Crystal record: ZnGaSbS (R3m)

ZnGaSbS was modelled from CdGaSbS (R3m; itself a constructed crystal) by replacing Cd by Zn.

How was it computed?
HSE06: hybrid DFT (VASP), gave the structure
r2SCAN: meta-GGA DFT (VASP), relaxed for itself
PET-OMat-S: machine-learned potential, relaxed for itself

Computing times, on virtual CPUs of a shared Intel Xeon server
Method | k-points | One run
HSE06 (VASP) | 4×4×4 | not given
r2SCAN (VASP) | 11×11×11 | not given
rSCAN (GPAW) | 11×11×11 | 7.9 min on 4 CPUs
CAM-B3LYP (VASP) | 4×4×4 | not given
PET-OMat-S | n/a | under 1 s on 1 CPU
One run is the wall time to compute the 4-atom cell from scratch, at fixed geometry with those k-points, plus any analysis of its bands, orbitals and charges, which differs between methods. Semilocal runs correct the energies, forces and stresses of HSE06 (VASP) and CAM-B3LYP (VASP) for a coarse k-mesh, and a single run's time leaves them out.

Spin-orbit coupling is left out of the properties listed below, though the crystal holds Sb. The formation energy's elemental references include the S8 molecule. The HSE06 k-mesh is coarse, which can put its gap about 0.05 eV off.

What does the calculation predict?
Property | Method and value
Band gap (eV) | HSE06 gives 0.63, r2SCAN gives 0.21
Formation energy (eV/atom) | HSE06 gives −0.483, r2SCAN gives −0.483, PET-OMat-S gives −0.371
Volume per atom (Å³) | HSE06 gives 24.71, r2SCAN gives 24.48, PET-OMat-S gives 25.37
Bulk modulus (GPa) | PET-OMat-S gives 49

In HSE06 the valence edge is mainly Sb p; the conduction edge is mainly Zn s and S s. CAM-B3LYP typically makes a semiconductor's gap 2.5 eV too wide. The hybrid CAM-B3LYP in the program VASP disagrees on the band gap, giving 3.22 eV.

What is known of its stability?
At 0 K, PET-OMat-S finds no imaginary vibration in a supercell of 16 atoms.

Where are the atoms?
The crystal is trigonal (R3m). Its primitive cell in extended XYZ format, in Å:
4
Lattice="-1.2021 3.3784 2.0703 0 0 4.1407 5.872 3.3581 -2.0703" pbc="T T T"
S -0.087 2.507 4.141
Ga 2.12 3.292 4.141
Zn -1.18 3.386 2.07
Sb 3.42 2.486 2.07

Zn has 3 S at 2.50 and 1 Sb at 2.63 Å; Ga has 1 S at 2.34 and 3 Sb at 2.57 Å.